Relaxed crystal structures

GeSb2Te4 (C2/m), relaxed in r2SCAN+rVV10:
{"group": "C2/m", "cell": {"a": 14.257, "b": 4.243, "c": 7.451, "beta": 100.43}, "sites": [["Ge", "2a", 0, 0, 0], ["Sb", "4i", 0.2688, 0, 0.7593], ["Te", "4i", 0.1152, 0, 0.3704], ["Te", "4i", 0.3827, 0, 0.1278]]}

GeSb2Te4 (Cmmm), no spin, relaxed in r2SCAN+rVV10:
{"group": "Cmmm", "cell": {"a": 8.854, "b": 11.868, "c": 4.239}, "sites": [["Ge", "2a", 0, 0, 0], ["Sb", "4f", 0.25, 0.25, 0.5], ["Te", "4h", 0.2349, 0, 0.5], ["Te", "4i", 0, 0.2555, 0]]}

GeAs2Te4 (C2/m), relaxed in r2SCAN+rVV10:
{"group": "C2/m", "cell": {"a": 13.994, "b": 4.066, "c": 7.154, "beta": 99.65}, "sites": [["Ge", "2a", 0, 0, 0], ["As", "4i", 0.2772, 0, 0.7672], ["Te", "4i", 0.1197, 0, 0.3735], ["Te", "4i", 0.3751, 0, 0.1262]]}

PbAs2Te4 (C2/m), relaxed in r2SCAN+rVV10:
{"group": "C2/m", "cell": {"a": 14.913, "b": 4.161, "c": 7.149, "beta": 97.77}, "sites": [["Pb", "2a", 0, 0, 0], ["As", "4i", 0.2759, 0, 0.7615], ["Te", "4i", 0.1301, 0, 0.3907], ["Te", "4i", 0.3587, 0, 0.1274]]}

PbAs2Po4 (C2/m), relaxed in r2SCAN+rVV10:
{"group": "C2/m", "cell": {"a": 15.101, "b": 4.272, "c": 7.248, "beta": 97.12}, "sites": [["Pb", "2a", 0, 0, 0], ["As", "4i", 0.2802, 0, 0.7613], ["Po", "4i", 0.1245, 0, 0.399], ["Po", "4i", 0.3592, 0, 0.1357]]}

PbAs2Te4 (C2/c), relaxed in r2SCAN+rVV10:
{"group": "C2/c", "cell": {"a": 15.181, "b": 8.324, "c": 7.486, "beta": 107.25}, "sites": [["Pb", "4e", 0, 0.1259, 0.25], ["As", "8f", 0.2631, 0.6051, 0.8191], ["Te", "8f", 0.1406, 0.3801, 0.5236], ["Te", "8f", 0.1336, 0.8651, 0.4874]]}

PbAs2Te4 (P21/m), relaxed in r2SCAN+rVV10:
{"group": "P2_1/m", "cell": {"a": 14.354, "b": 4.153, "c": 7.5, "beta": 100.24}, "sites": [["Pb", "2e", 0.1135, 0.25, 0.1322], ["As", "2e", 0.3969, 0.25, 0.8846], ["As", "2e", 0.8293, 0.25, 0.3435], ["Te", "2e", 0.2693, 0.25, 0.5262], ["Te", "2e", 0.0151, 0.25, 0.7287], ["Te", "2e", 0.496, 0.25, 0.2368], ["Te", "2e", 0.7298, 0.25, 0.0069]]}

PbBi2Te4 (C2/c), relaxed in r2SCAN+rVV10:
{"group": "C2/c", "cell": {"a": 15.55, "b": 8.84, "c": 7.809, "beta": 108.97}, "sites": [["Pb", "4e", 0, 0.125, 0.25], ["Bi", "8f", 0.2555, 0.6209, 0.7827], ["Te", "8f", 0.1262, 0.3799, 0.5042], ["Te", "8f", 0.1267, 0.8674, 0.4958]]}

PbAs2Te4 (Pnma), relaxed in r2SCAN+rVV10:
{"group": "Pnma", "cell": {"a": 12.28, "b": 4.257, "c": 16.293}, "sites": [["Pb", "4c", 0.2533, 0.25, 0.6569], ["As", "4c", 0.0776, 0.25, 0.3809], ["As", "4c", 0.1203, 0.25, 0.946], ["Te", "4c", 0.3261, 0.25, 0.0088], ["Te", "4c", 0.2637, 0.25, 0.3009], ["Te", "4c", 0.0349, 0.25, 0.0946], ["Te", "4c", 0.0085, 0.25, 0.7086]]}

PbAs2Te4 (C2/m), relaxed in r2SCAN+rVV10:
{"group": "C2/m", "cell": {"a": 15.114, "b": 8.281, "c": 14.918, "beta": 108}, "sites": [["Pb", "4g", 0, 0.2544, 0], ["Pb", "4i", 0.5025, 0, 0.2452], ["As", "8j", 0.2576, 0.7558, 0.2802], ["As", "4i", 0.2563, 0, 0.5156], ["As", "4i", 0.7381, 0, 0.9524], ["Te", "8j", 0.8636, 0.2414, 0.13], ["Te", "8j", 0.1369, 0.7584, 0.385], ["Te", "4i", 0.3689, 0, 0.3852], ["Te", "4i", 0.6394, 0, 0.1298], ["Te", "4i", 0.1315, 0, 0.6192], ["Te", "4i", 0.1419, 0, 0.1499]]}
